Relaxed surfaces of V4Ti19O48 (C2/m)

Miller indices refer to the conventional cell with roughly a = 8.8 Å, b = 19.5 Å, c = 8.8 Å, beta = 95.3°. A slab's termination, or an adsorbate's site, needn't be the most stable one. Unless it was free, the lattice is the bulk crystal's, which may come from another functional.

A (010) slab (48 O, 19 Ti and 4 V atoms), relaxed in r2SCAN+U:
71
Lattice="8.7793 0 0 -0.841 8.7581 0 0 0 23.6657" pbc="T T F"
O 5.389 1.108 6.14
O 2.54 7.652 6.139
O 7.361 3.279 6.186
O 0.567 5.48 6.187
Ti 4.384 0.001 7.206
O 7.879 0.827 7.244
O 2.884 1.383 7.155
Ti 6.349 2.186 7.233
O 1.073 3.003 7.187
O 4.855 3.559 7.243
O 3.073 5.201 7.244
O 6.856 5.757 7.185
Ti 1.579 6.573 7.233
O 5.044 7.377 7.156
O 0.05 7.934 7.242
Ti 8.353 4.379 7.252
Ti 1.004 1.09 7.487
Ti 2.949 3.293 7.526
Ti 4.98 5.468 7.526
Ti 6.926 7.67 7.484
O 5.37 1.058 8.681
O 7.336 3.344 8.738
O 0.592 5.419 8.739
O 2.559 7.702 8.68
O 1.106 1.21 9.293
O 2.93 3.248 9.344
O 5 5.511 9.343
O 6.824 7.549 9.291
O 3.368 0.918 10.583
Ti 5.442 1.251 10.586
O 7.326 1.479 10.584
V 1.988 1.928 10.584
O 5.378 3.103 10.585
V 7.565 3.165 10.582
O 0.489 3.467 10.585
Ti 3.969 4.377 10.586
O 7.439 5.295 10.585
V 0.369 5.602 10.582
O 2.549 5.655 10.585
V 5.949 6.828 10.583
O 0.607 7.283 10.585
Ti 2.5 7.503 10.586
O 4.564 7.84 10.583
O 2.93 3.247 11.825
O 5 5.512 11.826
O 1.108 1.21 11.877
O 6.825 7.552 11.874
O 7.337 3.343 12.431
O 0.592 5.42 12.432
O 5.371 1.057 12.485
O 2.56 7.702 12.486
Ti 2.949 3.292 13.643
Ti 4.98 5.467 13.643
Ti 1.004 1.089 13.682
Ti 6.926 7.67 13.682
O 7.879 0.826 13.924
Ti 6.35 2.186 13.935
O 4.855 3.558 13.926
Ti 8.353 4.378 13.913
O 3.074 5.201 13.925
Ti 1.575 6.569 13.934
O 0.05 7.933 13.925
O 2.885 1.383 14.014
O 1.073 3.002 13.983
O 6.856 5.757 13.983
O 5.044 7.377 14.012
Ti 3.542 8.756 13.965
O 5.389 1.107 15.027
O 7.361 3.279 14.982
O 0.567 5.479 14.982
O 2.539 7.651 15.027

A (010) slab with H added as an adsorbate (1 H, 48 O, 19 Ti and 4 V atoms, net moment 1 μB), relaxed in r2SCAN+U with the first 24 atoms held:
72
Lattice="8.7793 0 0 -0.841 8.7581 0 0 0 23.6657" pbc="T T F"
O 5.389 1.108 6.14
O 2.54 7.652 6.139
O 7.361 3.279 6.186
O 0.567 5.48 6.187
Ti 4.384 0.001 7.206
O 7.879 0.827 7.244
O 2.884 1.383 7.155
Ti 6.349 2.186 7.233
O 1.073 3.003 7.187
O 4.855 3.559 7.243
O 3.073 5.201 7.244
O 6.856 5.757 7.185
Ti 1.579 6.573 7.233
O 5.044 7.377 7.156
O 0.05 7.934 7.242
Ti 8.353 4.379 7.252
Ti 1.004 1.09 7.487
Ti 2.949 3.293 7.526
Ti 4.98 5.468 7.526
Ti 6.926 7.67 7.484
O 5.37 1.058 8.681
O 7.336 3.344 8.738
O 0.592 5.419 8.739
O 2.559 7.702 8.68
O 1.127 1.202 9.293
O 2.922 3.237 9.346
O 4.97 5.49 9.338
O 6.822 7.55 9.263
Ti 5.533 1.106 10.543
V 0.478 5.677 10.525
O 3.391 0.899 10.604
O 7.349 1.492 10.597
V 2.02 1.894 10.593
O 5.356 3.063 10.599
V 7.591 3.205 10.59
O 0.489 3.442 10.605
Ti 4.041 4.298 10.59
O 7.486 5.289 10.612
O 2.492 5.65 10.61
V 6.079 6.693 10.588
O 0.636 7.309 10.585
Ti 2.683 7.489 10.59
O 4.539 7.899 10.623
O 2.919 3.236 11.836
O 4.971 5.491 11.846
O 1.122 1.187 11.885
O 6.844 7.568 11.952
O 5.373 1.086 12.538
O 7.337 3.345 12.474
O 0.579 5.455 12.498
O 2.545 7.692 12.558
Ti 0.988 1.091 13.686
Ti 2.939 3.291 13.651
Ti 4.97 5.463 13.656
Ti 6.915 7.669 13.692
Ti -0.368 4.469 13.814
O 7.873 0.857 13.949
Ti 6.278 2.108 13.85
O 4.849 3.546 13.937
O 1.053 3.018 13.988
O 3.057 5.195 13.975
O 6.842 5.735 13.999
Ti 1.572 6.594 13.981
O 5.02 7.368 14.047
O 0.053 7.954 13.999
Ti 3.514 8.728 14.003
O 2.874 1.389 14.058
O 0.543 5.468 15.02
O 5.4 1.117 15.053
O 7.339 3.302 15.067
O 2.537 7.658 15.102
H 7.524 3.161 15.996

A (010) slab with H added as an adsorbate (1 H, 48 O, 19 Ti and 4 V atoms, net moment 1 μB), relaxed in r2SCAN+U with the first 24 atoms held:
72
Lattice="8.7793 0 0 -0.841 8.7581 0 0 0 23.6657" pbc="T T F"
O 5.389 1.108 6.14
O 2.54 7.652 6.139
O 7.361 3.279 6.186
O 0.567 5.48 6.187
Ti 4.384 0.001 7.206
O 7.879 0.827 7.244
O 2.884 1.383 7.155
Ti 6.349 2.186 7.233
O 1.073 3.003 7.187
O 4.855 3.559 7.243
O 3.073 5.201 7.244
O 6.856 5.757 7.185
Ti 1.579 6.573 7.233
O 5.044 7.377 7.156
O 0.05 7.934 7.242
Ti 8.353 4.379 7.252
Ti 1.004 1.09 7.487
Ti 2.949 3.293 7.526
Ti 4.98 5.468 7.526
Ti 6.926 7.67 7.484
O 5.37 1.058 8.681
O 7.336 3.344 8.738
O 0.592 5.419 8.739
O 2.559 7.702 8.68
O 1.113 1.191 9.296
O 2.911 3.235 9.349
O 4.972 5.498 9.341
O 6.825 7.566 9.277
O 3.385 0.906 10.581
Ti 5.539 1.112 10.584
O 7.355 1.498 10.619
V 2.017 1.892 10.574
O 5.351 3.076 10.579
V 7.593 3.213 10.57
O 0.494 3.429 10.606
Ti 4.035 4.295 10.566
O 7.467 5.29 10.58
O 2.508 5.649 10.61
V 0.479 5.687 10.56
V 6.092 6.675 10.567
O 0.642 7.316 10.574
Ti 2.697 7.49 10.581
O 4.554 7.894 10.637
O 2.939 3.224 11.843
O 1.138 1.176 11.893
O 4.97 5.485 11.864
O 6.857 7.486 12.005
O 7.311 3.406 12.444
O 5.346 1.113 12.525
O 0.556 5.458 12.459
O 2.514 7.722 12.523
Ti 2.968 3.264 13.638
Ti 4.808 5.524 13.643
Ti 1.018 1.077 13.675
Ti 6.851 7.818 13.696
O 7.877 0.918 13.886
Ti 6.312 2.249 13.944
Ti -0.337 4.311 13.854
O 3.004 5.211 13.92
Ti 1.499 6.63 13.945
Ti 4.361 0.024 13.972
O 1.08 3.006 13.987
O 4.825 3.614 13.993
O 5 7.387 14.046
O -0.005 7.973 14.025
O 2.879 1.4 14.069
O 6.807 5.77 14.27
O 5.397 1.125 15.04
O 7.361 3.32 14.984
O 0.523 5.486 14.988
O 2.516 7.666 15.043
H 6.936 5.626 15.219

A (010) slab with H added as an adsorbate (1 H, 48 O, 19 Ti and 4 V atoms, net moment 1 μB), relaxed in r2SCAN+U with the first 24 atoms held:
72
Lattice="8.7793 0 0 -0.841 8.7581 0 0 0 23.6657" pbc="T T F"
O 5.389 1.108 6.14
O 2.54 7.652 6.139
O 7.361 3.279 6.186
O 0.567 5.48 6.187
Ti 4.384 0.001 7.206
O 7.879 0.827 7.244
O 2.884 1.383 7.155
Ti 6.349 2.186 7.233
O 1.073 3.003 7.187
O 4.855 3.559 7.243
O 3.073 5.201 7.244
O 6.856 5.757 7.185
Ti 1.579 6.573 7.233
O 5.044 7.377 7.156
O 0.05 7.934 7.242
Ti 8.353 4.379 7.252
Ti 1.004 1.09 7.487
Ti 2.949 3.293 7.526
Ti 4.98 5.468 7.526
Ti 6.926 7.67 7.484
O 5.37 1.058 8.681
O 7.336 3.344 8.738
O 0.592 5.419 8.739
O 2.559 7.702 8.68
O 1.129 1.178 9.297
O 2.924 3.219 9.349
O 4.988 5.48 9.34
O 6.847 7.546 9.277
O 3.387 0.9 10.612
Ti 5.559 1.091 10.57
O 7.361 1.484 10.588
V 2.022 1.89 10.573
O 5.35 3.051 10.604
V 7.607 3.205 10.58
O 0.504 3.426 10.582
Ti 4.048 4.282 10.566
O 7.482 5.285 10.613
O 2.523 5.641 10.588
V 0.491 5.67 10.583
V 6.093 6.674 10.564
O 0.658 7.307 10.606
Ti 2.7 7.471 10.563
O 4.559 7.878 10.599
O 2.917 3.247 11.841
O 1.108 1.207 11.892
O 4.989 5.47 11.861
O 6.802 7.546 12
O 7.352 3.34 12.447
O 5.396 1.046 12.529
O 0.616 5.418 12.459
O 2.601 7.685 12.525
Ti 2.914 3.321 13.634
Ti 5.042 5.315 13.639
Ti 0.983 1.113 13.671
Ti 7.074 7.62 13.696
Ti 4.29 0.102 13.907
O 4.86 3.501 13.927
Ti -0.41 4.379 13.917
O 0.128 7.951 13.929
O 7.911 0.797 13.987
O 2.88 1.406 14.039
Ti 6.398 2.122 13.955
O 1.077 3.008 14.013
O 3.126 5.191 13.977
O 6.854 5.727 14.049
Ti 1.643 6.564 13.951
O 5.058 7.353 14.276
O 5.399 1.078 15.046
O 7.374 3.268 14.988
O 0.586 5.488 14.988
O 2.582 7.665 15.046
H 4.904 7.427 15.232

A (010) slab with H added as an adsorbate (1 H, 48 O, 19 Ti and 4 V atoms, net moment 1 μB), relaxed in r2SCAN+U with the first 24 atoms held:
72
Lattice="8.7793 0 0 -0.841 8.7581 0 0 0 23.6657" pbc="T T F"
O 5.389 1.108 6.14
O 2.54 7.652 6.139
O 7.361 3.279 6.186
O 0.567 5.48 6.187
Ti 4.384 0.001 7.206
O 7.879 0.827 7.244
O 2.884 1.383 7.155
Ti 6.349 2.186 7.233
O 1.073 3.003 7.187
O 4.855 3.559 7.243
O 3.073 5.201 7.244
O 6.856 5.757 7.185
Ti 1.579 6.573 7.233
O 5.044 7.377 7.156
O 0.05 7.934 7.242
Ti 8.353 4.379 7.252
Ti 1.004 1.09 7.487
Ti 2.949 3.293 7.526
Ti 4.98 5.468 7.526
Ti 6.926 7.67 7.484
O 5.37 1.058 8.681
O 7.336 3.344 8.738
O 0.592 5.419 8.739
O 2.559 7.702 8.68
O 1.104 1.216 9.264
O 2.959 3.273 9.337
O 5.005 5.526 9.344
O 6.802 7.559 9.291
Ti 5.236 1.28 10.544
V 0.339 5.55 10.528
O 3.387 0.869 10.623
O 7.285 1.454 10.592
V 1.841 2.082 10.589
O 5.431 3.113 10.608
V 7.446 3.086 10.583
O 0.453 3.49 10.609
Ti 3.885 4.466 10.586
O 7.447 5.327 10.607
O 2.565 5.693 10.595
V 5.905 6.872 10.591
O 0.574 7.259 10.607
Ti 2.396 7.657 10.587
O 4.536 7.865 10.599
O 2.952 3.279 11.849
O 5.007 5.528 11.83
O 1.07 1.212 11.948
O 6.801 7.57 11.889
O 5.394 1.051 12.531
O 7.358 3.303 12.499
O 0.61 5.416 12.491
O 2.547 7.674 12.544
Ti 4.991 5.467 13.642
Ti 1.025 1.078 13.686
Ti 2.97 3.284 13.659
Ti 6.94 7.668 13.69
Ti 1.505 6.478 13.813
Ti 4.46 0.067 13.868
O 0.058 7.895 13.919
O 7.883 0.802 14
O 2.927 1.374 13.997
Ti 6.396 2.193 13.974
O 1.106 3.007 14.046
O 4.879 3.56 13.96
Ti 8.361 4.346 13.96
O 3.084 5.208 13.959
O 6.864 5.745 14.004
O 5.04 7.371 14.041
O 5.384 1.086 15.048
O 0.59 5.48 15.013
O 7.375 3.271 15.056
O 2.516 7.665 15.111
H 2.804 7.377 15.979

A (010) slab (48 O, 19 Ti and 4 V atoms), relaxed in r2SCAN+U with the first 24 atoms held:
71
Lattice="8.7793 0 0 -0.841 8.7581 0 0 0 23.6657" pbc="T T F"
O 5.389 1.108 6.14
O 2.54 7.652 6.139
O 7.361 3.279 6.186
O 0.567 5.48 6.187
Ti 4.384 0.001 7.206
O 7.879 0.827 7.244
O 2.884 1.383 7.155
Ti 6.349 2.186 7.233
O 1.073 3.003 7.187
O 4.855 3.559 7.243
O 3.073 5.201 7.244
O 6.856 5.757 7.185
Ti 1.579 6.573 7.233
O 5.044 7.377 7.156
O 0.05 7.934 7.242
Ti 8.353 4.379 7.252
Ti 1.004 1.09 7.487
Ti 2.949 3.293 7.526
Ti 4.98 5.468 7.526
Ti 6.926 7.67 7.484
O 5.37 1.058 8.681
O 7.336 3.344 8.738
O 0.592 5.419 8.739
O 2.559 7.702 8.68
O 1.104 1.198 9.287
O 2.933 3.262 9.343
O 4.983 5.523 9.343
O 6.783 7.579 9.29
O 3.374 0.888 10.603
Ti 5.207 1.191 10.581
O 7.247 1.463 10.575
V 1.692 2.185 10.576
O 5.391 3.105 10.59
V 7.208 3.105 10.583
O 0.539 3.428 10.553
Ti 3.817 4.514 10.58
O 7.413 5.345 10.569
V 0.318 5.637 10.578
O 2.519 5.718 10.573
V 5.907 6.86 10.58
O 0.53 7.327 10.577
Ti 2.376 7.719 10.576
O 4.513 7.859 10.59
O 2.921 3.271 11.818
O 4.977 5.525 11.819
O 1.081 1.216 11.875
O 6.782 7.578 11.874
O 7.392 3.348 12.374
O 0.596 5.406 12.385
O 5.382 1.062 12.521
O 2.549 7.674 12.51
Ti 2.959 3.279 13.634
Ti 4.978 5.461 13.635
Ti 1.002 1.084 13.67
Ti 6.925 7.661 13.678
O 7.881 0.817 13.945
O 4.87 3.549 13.899
Ti -0.419 4.366 13.899
O 3.075 5.185 13.936
O 6.858 5.747 13.944
Ti 1.588 6.572 13.93
O 0.047 7.919 13.903
O 2.888 1.369 14.001
Ti 6.332 2.138 13.952
O 1.083 2.998 13.98
O 5.042 7.366 14.033
Ti 3.537 8.739 13.968
O 7.36 3.281 14.952
O 0.56 5.471 14.959
O 2.529 7.642 15.043
O 5.382 1.096 15.057
